Relaxed structures: P4/nmm BaHCl(101) on I41/amd BaCu2O2(112)

3 cells of BaHCl(101) on 2 of BaCu2O2(112), with [10-1] along [1-10]; the film is strained by −1.9% and −4.3% in the plane and +2.2% along its normal. The learned potential PET-MAD placed the film on the substrate, for up to three pairs of terminations. DFT then relaxed up to 6 Å on each side of the interface, with the rest of the substrate held and the rest of the film rigid, and the same atoms of each slab alone.

The interface (54 Ba, 30 Cl, 48 Cu, 30 H and 48 O atoms), relaxed in r2SCAN+rVV10:
210
Lattice="0 8.0507 0 -12.859 0 0 0 0 51.2" pbc="T T F"
Cu -12.259 4.772 6.707
Cu -5.829 4.772 6.707
O -10.762 3.774 6.766
O -4.332 3.774 6.766
O -7.101 6.007 6.848
O -0.671 6.007 6.848
Ba -9.268 5.542 7.865
Ba -2.839 5.542 7.865
Ba -12.608 7.869 8.134
Ba -6.178 7.869 8.134
Cu -11.028 2.728 8.183
Cu -4.598 2.728 8.183
Cu -6.799 3.548 8.436
Cu -0.37 3.548 8.436
O -8.139 7.975 9.743
O -1.71 7.975 9.743
Cu -9.718 0.823 9.768
Cu -3.288 0.823 9.768
O -11.23 1.827 9.752
O -4.8 1.827 9.752
O -8.017 3.99 9.777
O -1.588 3.99 9.777
O -11.408 6.064 9.822
O -4.978 6.064 9.822
Cu -6.639 5.235 10.154
Cu -0.209 5.235 10.154
Ba -6.896 1.958 11.299
Ba -0.466 1.958 11.299
Ba -10.114 4.033 11.268
Ba -3.685 4.033 11.268
Cu -8.408 6.958 11.251
Cu -1.978 6.958 11.251
Cu -11.606 7.082 11.309
Cu -5.176 7.082 11.309
O -11.954 0 12.81
O -5.525 0 12.81
O -8.74 6.038 12.81
O -2.31 6.038 12.81
Cu -10.428 1.006 12.875
Cu -3.998 1.006 12.875
O -8.901 2.013 12.94
O -2.472 2.013 12.94
O -12.116 4.025 12.94
O -5.687 4.025 12.94
Cu -7.213 5.032 12.875
Cu -0.784 5.032 12.875
Ba -7.561 0 14.444
Ba -1.131 0 14.444
Cu -12.383 3.019 14.444
Cu -9.168 3.019 14.444
Cu -5.953 3.019 14.444
Cu -2.738 3.019 14.444
Ba -10.775 6.038 14.444
Ba -4.346 6.038 14.444
O -12.649 2.013 15.949
O -6.22 2.013 15.949
O -9.434 4.025 15.949
O -3.005 4.025 15.949
Cu -11.123 1.006 16.014
Cu -4.693 1.006 16.014
Cu -7.908 5.032 16.014
Cu -1.478 5.032 16.014
O -9.596 0 16.079
O -3.166 0 16.079
O -12.811 6.038 16.079
O -6.381 6.038 16.079
Ba -8.255 2.013 17.583
Ba -1.826 2.013 17.583
Ba -11.47 4.025 17.583
Ba -5.04 4.025 17.583
Cu -9.862 7.044 17.583
Cu -6.648 7.044 17.583
Cu -3.433 7.044 17.583
Cu -0.218 7.044 17.583
O -6.914 0 19.088
O -0.485 0 19.088
O -10.129 6.038 19.088
O -3.699 6.038 19.088
Cu -11.817 1.006 19.153
Cu -5.388 1.006 19.153
O -10.29 2.013 19.218
O -3.861 2.013 19.218
O -7.076 4.025 19.218
O -0.646 4.025 19.218
Cu -8.602 5.032 19.153
Cu -2.173 5.032 19.153
Cu -7.409 2.983 20.695
Cu -4.17 3.021 20.713
Cu -0.981 3.064 20.708
Ba -5.7 6.053 20.706
Ba -8.977 8.049 20.725
Ba -2.506 0.005 20.759
Cu -10.579 2.955 20.755
Ba -12.146 5.995 20.766
Cu -12.333 1.239 21.778
Cu -9.275 4.927 22.121
O -7.771 5.937 22.132
O -7.72 1.928 22.175
O -1.155 2.026 22.168
O -10.832 4.012 22.214
O -4.47 4.051 22.198
Cu -6.159 0.953 22.325
Cu -2.869 4.929 22.288
O -4.572 0.015 22.396
O -11.052 8.015 22.37
O -1.283 5.799 22.466
Cu -7.563 7.002 23.583
Cu -12.443 7.785 23.608
Ba -3.33 2.005 23.82
Ba -6.669 3.866 23.752
Ba -12.649 3.72 23.88
Cu -1.762 6.866 23.86
Cu -4.802 7.054 23.931
Ba -9.718 1.322 24.301
O -7.714 7.992 25.069
O -2.364 8.019 25.107
Cu -6.209 1.012 25.262
O -5.226 2.576 25.32
Cu -0.676 0.681 25.475
O -12.078 1.796 25.572
Cl -4.977 5.658 25.616
Cl -9.379 4.503 25.709
Cl -0.962 5.12 26.33
H -9.648 0.319 26.826
H -5.387 0.332 26.802
H -0.862 0.296 27.194
Ba -7.459 7.051 27.381
Ba -3.071 7.185 27.479
Ba -11.659 7.1 27.576
Ba -5.214 2.695 27.834
Ba -9.57 2.529 28.088
Ba -0.796 2.619 28.054
H -7.366 1.379 28.559
H -3.049 1.481 28.552
H -11.64 1.321 28.831
Cl -7.393 4.502 29.288
Cl -3.063 4.544 29.324
Cl -11.581 4.558 29.375
Cl -9.496 7.432 29.935
Cl -5.228 7.405 29.931
Cl -0.921 7.414 30.013
H -5.214 2.51 30.634
H -9.502 2.493 30.66
H -0.895 2.505 30.657
Ba -7.324 1.256 31.342
Ba -3.083 1.272 31.339
Ba -11.639 1.237 31.447
Ba -9.489 4.842 31.775
Ba -5.203 4.842 31.775
Ba -0.917 4.842 31.775
H -11.633 3.599 32.535
H -7.347 3.599 32.535
H -3.061 3.599 32.535
Cl -11.633 6.737 33.168
Cl -7.346 6.737 33.168
Cl -3.06 6.737 33.168
Cl -9.49 1.554 33.8
Cl -5.204 1.554 33.8
Cl -0.918 1.554 33.8
H -9.49 4.694 34.433
H -5.204 4.694 34.433
H -0.917 4.694 34.433
Ba -11.634 3.45 35.194
Ba -7.347 3.45 35.194
Ba -3.061 3.45 35.194
Ba -9.489 7.014 35.59
Ba -5.203 7.014 35.59
Ba -0.917 7.014 35.59
H -11.633 5.771 36.351
H -7.347 5.771 36.351
H -3.061 5.771 36.351
Cl -11.633 0.858 36.983
Cl -7.346 0.858 36.983
Cl -3.06 0.858 36.983
Cl -9.49 3.726 37.616
Cl -5.204 3.726 37.616
Cl -0.918 3.726 37.616
H -9.49 6.866 38.248
H -5.204 6.866 38.248
H -0.917 6.866 38.248
Ba -11.634 5.622 39.01
Ba -7.347 5.622 39.01
Ba -3.061 5.622 39.01
Ba -9.487 1.152 39.417
Ba -5.2 1.152 39.417
Ba -0.914 1.152 39.417
H -11.632 7.968 40.148
H -7.346 7.968 40.148
H -3.059 7.968 40.148
Cl -11.629 3.031 40.843
Cl -7.343 3.031 40.843
Cl -3.057 3.031 40.843
Cl -9.488 5.939 41.371
Cl -5.202 5.939 41.371
Cl -0.915 5.939 41.371
H -9.487 1.024 42.158
H -5.2 1.024 42.158
H -0.914 1.024 42.158
Ba -11.63 7.823 42.773
Ba -7.343 7.823 42.773
Ba -3.057 7.823 42.773
Ba -9.482 3.422 43.327
Ba -5.196 3.422 43.327
Ba -0.909 3.422 43.327
H -11.627 2.047 44.017
H -7.341 2.047 44.017
H -3.055 2.047 44.017
Cl -11.623 5.343 44.541
Cl -7.336 5.343 44.541
Cl -3.05 5.343 44.541

The strained slab of P4/nmm BaHCl(101) alone (30 Ba, 30 Cl and 30 H atoms), relaxed in r2SCAN+rVV10:
90
Lattice="0 8.0507 0 -12.859 0 0 0 0 32" pbc="T T F"
Cl -9.503 5.084 6.882
Cl -5.216 5.082 6.883
Cl -0.929 5.082 6.882
H -0.93 0.35 7.386
H -9.503 0.351 7.386
H -5.217 0.35 7.385
Ba -11.646 7.003 8.063
Ba -7.36 7.002 8.061
Ba -3.073 7.001 8.061
Ba -9.504 2.599 8.619
Ba -5.218 2.597 8.621
Ba -0.932 2.598 8.62
H -11.647 1.362 9.228
H -7.362 1.362 9.228
H -3.074 1.362 9.227
Cl -11.648 4.49 10.018
Cl -7.362 4.491 10.017
Cl -3.075 4.491 10.017
Cl -9.505 7.397 10.539
Cl -5.218 7.399 10.538
Cl -0.932 7.398 10.539
H -9.505 2.471 11.24
H -5.219 2.471 11.241
H -0.933 2.471 11.24
Ba -11.648 1.231 11.971
Ba -7.362 1.23 11.972
Ba -3.076 1.23 11.972
Ba -9.507 4.817 12.385
Ba -5.22 4.817 12.385
Ba -0.934 4.817 12.385
H -11.65 3.574 13.145
H -7.364 3.574 13.145
H -3.078 3.574 13.145
Cl -11.65 6.712 13.777
Cl -7.363 6.712 13.777
Cl -3.077 6.712 13.777
Cl -9.508 1.529 14.41
Cl -5.221 1.529 14.41
Cl -0.935 1.529 14.41
H -9.507 4.669 15.043
H -5.221 4.669 15.043
H -0.935 4.669 15.043
Ba -11.651 3.425 15.804
Ba -7.365 3.425 15.804
Ba -3.078 3.425 15.804
Ba -9.507 6.989 16.2
Ba -5.22 6.989 16.2
Ba -0.934 6.989 16.2
H -11.65 5.746 16.96
H -7.364 5.746 16.96
H -3.078 5.746 16.96
Cl -11.65 0.833 17.593
Cl -7.363 0.833 17.593
Cl -3.077 0.833 17.593
Cl -9.508 3.701 18.226
Cl -5.221 3.701 18.226
Cl -0.935 3.701 18.226
H -9.507 6.841 18.858
H -5.221 6.841 18.858
H -0.935 6.841 18.858
Ba -11.651 5.597 19.62
Ba -7.365 5.597 19.62
Ba -3.078 5.597 19.62
Ba -9.504 1.127 20.027
Ba -5.218 1.127 20.027
Ba -0.931 1.127 20.027
H -11.649 7.942 20.758
H -7.363 7.942 20.758
H -3.077 7.942 20.758
Cl -11.646 3.006 21.453
Cl -7.36 3.006 21.453
Cl -3.074 3.006 21.453
Cl -9.505 5.914 21.981
Cl -5.219 5.914 21.981
Cl -0.933 5.914 21.981
H -9.504 0.999 22.768
H -5.218 0.999 22.768
H -0.931 0.999 22.768
Ba -11.647 7.798 23.383
Ba -7.36 7.798 23.383
Ba -3.074 7.798 23.383
Ba -9.499 3.397 23.937
Ba -5.213 3.397 23.937
Ba -0.927 3.397 23.937
H -11.645 2.022 24.627
H -7.358 2.022 24.627
H -3.072 2.022 24.627
Cl -11.64 5.318 25.151
Cl -7.354 5.318 25.151
Cl -3.067 5.318 25.151
